Relaxed point defects in Cu2In2TeS3 (C2)

Each is one defect in a periodic cell, named by the atoms that it adds and removes. Nearby atoms may have rearranged, and its site needn't be the most stable one. Unless it was free, the lattice is the bulk crystal's, which may come from another functional.

One Cu vacancy (Cu15In16S24Te8), relaxed in r2SCAN:
63
Lattice="0 -11.4307 0 10.2667 0 5.0978 -15.2877 17.146 5.0869" pbc="T T T"
Te 0.066 -1.209 0.194
In -2.004 -8.806 0.701
In -1.932 -3.022 0.676
S 2.54 -10.074 1.348
S 2.497 -4.409 1.393
S -3.891 -1.56 1.39
S -3.891 4.166 1.395
Cu 0.708 -5.716 2.103
Cu -5.667 -2.871 2.105
Cu -5.676 2.846 2.093
S -1.266 -4.58 2.54
S -7.636 -1.729 2.548
S -1.315 1.109 2.5
S -7.646 3.982 2.549
Cu 3.174 -8.566 2.945
Cu 3.147 -2.869 2.996
Cu -3.264 0.018 2.969
Cu -3.225 5.706 2.984
S 1.367 -7.278 3.679
S 1.363 -1.623 3.732
S -5.046 1.309 3.701
S -5.01 7.016 3.696
In -0.528 2.576 4.326
In 5.903 -5.927 4.411
In -0.495 -3.101 4.418
In -6.921 -0.229 4.412
In 5.871 -0.226 4.404
In -6.887 5.475 4.415
Te 3.88 -4.194 5.097
Te -2.518 -1.323 5.077
Te 3.858 1.535 5.08
Te -8.911 1.551 5.093
Te -2.49 4.384 5.087
Te -8.878 7.25 5.088
In 1.867 -0.275 5.743
In -4.503 2.633 5.782
In -10.923 5.521 5.772
In 1.868 5.468 5.774
In -4.503 8.34 5.79
In -10.914 11.206 5.77
S 0.008 1.31 6.457
S -6.376 4.168 6.521
S -0.014 6.997 6.512
S -6.389 9.884 6.498
Cu -1.783 0.018 7.171
Cu -1.806 5.697 7.217
Cu -8.171 8.564 7.206
Cu -8.183 14.308 7.205
S -3.776 6.835 7.646
S -10.132 9.721 7.635
S -3.753 12.577 7.647
S -10.169 15.427 7.626
Cu 0.636 2.847 8.061
Cu 0.653 8.564 8.076
Cu -5.732 11.446 8.073
Cu -5.714 5.642 8.186
S -1.142 4.153 8.795
S -7.522 7.014 8.788
S -1.124 9.902 8.756
S -7.508 12.766 8.791
In -2.991 8.352 9.486
In -3.093 14.119 9.517
Te -5.022 10.109 10.17

One S vacancy (Cu12In12S17Te6), loosely relaxed in r2SCAN:
47
Lattice="-3.8781 8.573 -5.0951 3.8781 8.573 5.0951 5.021 0 -10.1847" pbc="T T T"
Cu 1.736 8.462 -13.176
S 2.523 6.992 -11.577
Te 4.973 10.158 -10.172
Te 5.059 4.363 -10.114
Te 4.794 15.631 -10.142
In 2.73 13.675 -9.719
In 2.93 8.382 -9.512
In 3.047 2.603 -9.409
S 1.084 9.898 -8.769
Cu 5.565 6.271 -8.515
Cu -0.666 8.568 -8.046
Cu 5.755 11.433 -8.015
S 3.664 6.914 -7.599
S 3.771 12.554 -7.629
S 3.874 1.266 -7.478
Cu 1.718 5.651 -7.174
Cu 1.808 11.427 -7.221
S -0.068 6.98 -6.497
S 0.012 12.751 -6.505
S 6.409 9.893 -6.435
In 4.495 14.04 -5.802
In 4.825 2.947 -5.678
In 4.53 8.354 -5.709
Te 2.509 4.408 -5.065
Te 2.485 10.097 -5.082
Te 2.537 15.843 -5.089
In 0.539 2.618 -4.395
In 0.541 8.257 -4.436
In 0.521 14.089 -4.447
S -1.428 9.719 -3.77
S 5.083 7.045 -3.657
S 5.021 12.723 -3.705
Cu 3.276 5.765 -2.991
Cu 3.236 11.433 -2.983
S 1.263 12.595 -2.572
S 1.243 1.123 -2.506
S 1.261 6.841 -2.511
Cu -0.258 10.977 -2.376
Cu -0.699 5.677 -2.064
Cu 5.757 8.652 -2.104
S 3.896 9.901 -1.404
In 2.04 2.626 -0.683
In 1.98 8.416 -0.72
In 1.916 14.058 -0.613
S 2.557 7.129 1.384
S 2.519 12.714 1.438
Cu 3.195 8.57 3.103

One S vacancy (Cu12In12S17Te6, charge -2), loosely relaxed in r2SCAN:
47
Lattice="-3.8781 8.573 -5.0951 3.8781 8.573 5.0951 5.021 0 -10.1847" pbc="T T T"
Cu 2.07 8.704 -12.929
S 2.562 12.829 -11.581
S 2.611 6.998 -11.5
In 0.902 10.61 -11.409
Te 4.776 4.111 -10.012
Te 5.003 16.003 -9.976
In 3 14.091 -9.519
In 2.989 8.389 -9.411
S 1.146 9.903 -8.749
Cu 5.738 5.652 -8.161
Cu -0.631 8.576 -8.099
Cu 5.75 11.448 -8.093
S 3.766 6.83 -7.64
S 3.765 12.609 -7.639
Cu 1.782 11.448 -7.183
Cu 1.794 5.653 -7.116
S 0.013 7.034 -6.475
S 6.385 9.901 -6.528
S -0.028 12.757 -6.475
In 4.541 8.388 -5.868
In 4.533 14.088 -5.757
Te 2.754 4.11 -5.265
Te 2.53 16.004 -5.299
Te 2.536 10.138 -5.055
In 0.56 14.199 -4.489
In 0.6 2.688 -4.446
In 0.568 8.331 -4.391
In 6.63 10.605 -3.867
S 4.919 6.998 -3.778
S -1.257 9.943 -3.689
S 4.972 12.829 -3.695
Cu 3.196 5.567 -3.13
Cu 3.196 11.573 -2.969
S 1.256 1.155 -2.547
S 1.255 6.742 -2.547
S 1.256 12.759 -2.546
Cu 5.461 8.7 -2.344
Cu -0.683 11.573 -2.123
Cu -0.686 5.567 -1.962
S 3.768 9.941 -1.404
In 1.94 8.331 -0.702
In 1.912 2.687 -0.648
In 1.95 14.2 -0.603
Te -0.027 10.139 -0.037
S 2.497 7.034 1.382
S 2.538 12.756 1.382
Cu 3.143 8.575 3.007

One S vacancy (Cu12In12S17Te6, charge -1, atomic moments summing to 0.8 μB), relaxed in r2SCAN:
47
Lattice="-3.8781 8.573 -5.0951 3.8781 8.573 5.0951 5.021 0 -10.1847" pbc="T T T"
Cu 2.027 8.697 -12.945
S 2.545 12.781 -11.603
S 2.567 7.022 -11.496
In 0.824 10.672 -11.379
Te 4.773 4.163 -10.029
Te 4.992 15.967 -9.993
In 3.005 14.052 -9.528
In 3.022 8.389 -9.413
S 1.156 9.908 -8.797
Cu 5.739 5.662 -8.145
Cu -0.615 8.59 -8.11
Cu 5.766 11.439 -8.067
S 3.767 6.831 -7.632
S 3.767 12.594 -7.632
Cu 1.77 11.436 -7.196
Cu 1.794 5.662 -7.118
S 0.017 7.042 -6.483
S 6.38 9.907 -6.47
S -0.027 12.759 -6.477
In 4.516 8.388 -5.853
In 4.531 14.052 -5.738
Te 2.542 15.969 -5.274
Te 2.769 4.168 -5.234
Te 2.509 10.135 -5.056
In 0.544 14.181 -4.473
In 0.612 2.693 -4.426
In 0.538 8.33 -4.38
In 6.713 10.677 -3.89
S 4.978 7.031 -3.765
S -1.304 9.948 -3.669
S 4.991 12.783 -3.663
Cu 3.229 5.624 -3.098
Cu 3.186 11.559 -2.97
S 1.255 1.144 -2.539
S 1.257 6.76 -2.539
S 1.258 12.74 -2.54
Cu 5.519 8.714 -2.32
Cu -0.668 11.558 -2.107
Cu -0.71 5.612 -1.983
S 3.819 9.949 -1.408
In 1.907 2.693 -0.653
In 1.977 8.331 -0.698
In 1.973 14.183 -0.609
Te 0.011 10.134 -0.02
S 2.496 7.036 1.401
S 2.543 12.755 1.392
Cu 3.126 8.583 3.028

One S vacancy (Cu12In12S17Te6), relaxed in HSE06:
47
Lattice="-3.8781 8.573 -5.0951 3.8781 8.573 5.0951 5.021 0 -10.1847" pbc="T T T"
Cu 1.721 8.457 -13.177
S 2.495 6.989 -11.532
Te 4.967 10.143 -10.167
Te 5.055 4.346 -10.133
Te 4.778 15.598 -10.147
In 2.736 13.669 -9.716
In 2.945 8.383 -9.508
In 3.048 2.616 -9.403
S 1.098 9.884 -8.806
Cu 5.601 6.231 -8.509
Cu -0.677 8.554 -8.054
Cu 5.758 11.427 -8.011
S 3.696 6.949 -7.602
S 3.767 12.575 -7.639
S 3.893 1.333 -7.465
Cu 1.735 5.658 -7.178
Cu 1.816 11.398 -7.206
S -0.083 6.966 -6.46
S 0.002 12.731 -6.467
S 6.387 9.886 -6.382
In 4.478 14.045 -5.809
In 4.817 2.959 -5.653
In 4.512 8.365 -5.701
Te 2.511 4.403 -5.063
Te 2.476 10.076 -5.067
Te 2.533 15.83 -5.098
In 0.536 14.09 -4.454
In 0.552 2.628 -4.4
In 0.536 8.259 -4.434
S -1.422 9.72 -3.807
S 5.102 7.026 -3.703
S 5.036 12.728 -3.744
Cu 3.273 5.761 -2.989
Cu 3.236 11.434 -2.985
S 1.254 12.632 -2.57
S 1.233 1.159 -2.511
S 1.254 6.874 -2.509
Cu -0.284 11.002 -2.373
Cu -0.713 5.674 -2.066
Cu 5.781 8.64 -2.113
S 3.897 9.894 -1.37
In 2.032 2.626 -0.686
In 1.984 8.427 -0.724
In 1.909 14.059 -0.614
S 2.591 7.121 1.333
S 2.537 12.708 1.391
Cu 3.183 8.561 3.105

One S vacancy (Cu12In12S17Te6, charge -1, atomic moments summing to 0.7 μB), relaxed in HSE06:
47
Lattice="-3.8781 8.573 -5.0951 3.8781 8.573 5.0951 5.021 0 -10.1847" pbc="T T T"
Cu 1.722 8.468 -13.166
S 2.501 7.004 -11.505
In 1.394 11.427 -11.126
Te 4.864 15.675 -10.152
Te 5.004 4.33 -10.127
Te 4.999 10.091 -10.118
In 2.766 13.788 -9.695
In 2.995 2.575 -9.393
In 2.939 8.378 -9.448
S 1.125 9.926 -8.892
Cu 5.609 6.196 -8.491
Cu -0.616 8.578 -8.071
Cu 5.791 11.469 -8.023
S 3.71 6.928 -7.57
S 3.807 12.607 -7.616
S 3.762 1.198 -7.544
Cu 1.818 11.423 -7.277
Cu 1.764 5.598 -7.084
S -0.046 6.958 -6.457
S -0.022 12.734 -6.466
S 6.373 9.888 -6.408
In 4.492 14.051 -5.772
In 4.493 8.387 -5.688
Te 2.79 4.26 -5.139
Te 2.444 10.114 -5.094
Te 2.507 15.81 -5.069
In 0.682 2.687 -4.45
In 0.515 8.288 -4.43
In 0.534 14.04 -4.423
S -1.439 9.749 -3.785
S 5.026 7.074 -3.672
S 5.003 12.721 -3.704
Cu 3.224 5.709 -3.049
Cu 3.141 11.45 -2.968
S 1.259 1.179 -2.54
S 1.249 6.866 -2.531
S 1.101 12.572 -2.505
Cu -0.728 5.681 -2.072
Cu 5.677 8.621 -2.08
Cu -0.738 11.134 -2.133
S 3.859 9.922 -1.361
In 2.006 2.626 -0.683
In 1.999 8.398 -0.726
In 1.918 14.054 -0.641
S 2.595 7.099 1.339
S 2.601 12.711 1.355
Cu 3.196 8.583 3.082

One S vacancy (Cu12In12S17Te6, charge -2), relaxed in HSE06:
47
Lattice="-3.8781 8.573 -5.0951 3.8781 8.573 5.0951 5.021 0 -10.1847" pbc="T T T"
Cu 1.72 8.499 -13.168
S 2.498 7.031 -11.487
In 1.609 11.343 -11.363
Te 4.998 4.313 -10.121
Te 5.022 10.08 -10.116
Te 4.863 15.687 -10.123
In 2.621 13.792 -9.734
In 2.973 2.553 -9.397
In 2.933 8.402 -9.422
S 1.127 9.951 -8.915
Cu 5.614 6.178 -8.479
Cu -0.593 8.594 -8.071
Cu 5.784 11.479 -8.023
S 3.683 1.148 -7.578
S 3.72 6.935 -7.563
S 3.824 12.629 -7.602
Cu 1.822 11.444 -7.295
Cu 1.792 5.571 -7.037
S -0.031 6.935 -6.473
S -0.03 12.735 -6.464
S 6.372 9.877 -6.423
In 4.501 14.049 -5.768
In 4.487 8.394 -5.668
Te 2.894 4.202 -5.16
Te 2.441 10.136 -5.103
Te 2.505 15.809 -5.056
In 0.544 8.266 -4.453
In 0.715 2.744 -4.448
In 0.541 14.026 -4.413
S -1.393 9.724 -3.801
S 5.01 12.728 -3.687
S 4.923 7.145 -3.615
Cu 3.19 5.68 -3.069
Cu 3.142 11.461 -2.963
S 1.264 1.193 -2.55
S 1.234 6.854 -2.524
S 1.092 12.564 -2.491
Cu -0.76 11.139 -2.133
Cu -0.748 5.69 -2.049
Cu 5.608 8.634 -2.041
S 3.828 9.956 -1.323
In 2.015 2.609 -0.673
In 2.005 8.383 -0.718
In 1.894 14.076 -0.627
S 2.602 7.086 1.351
S 2.602 12.725 1.364
Cu 3.211 8.577 3.1
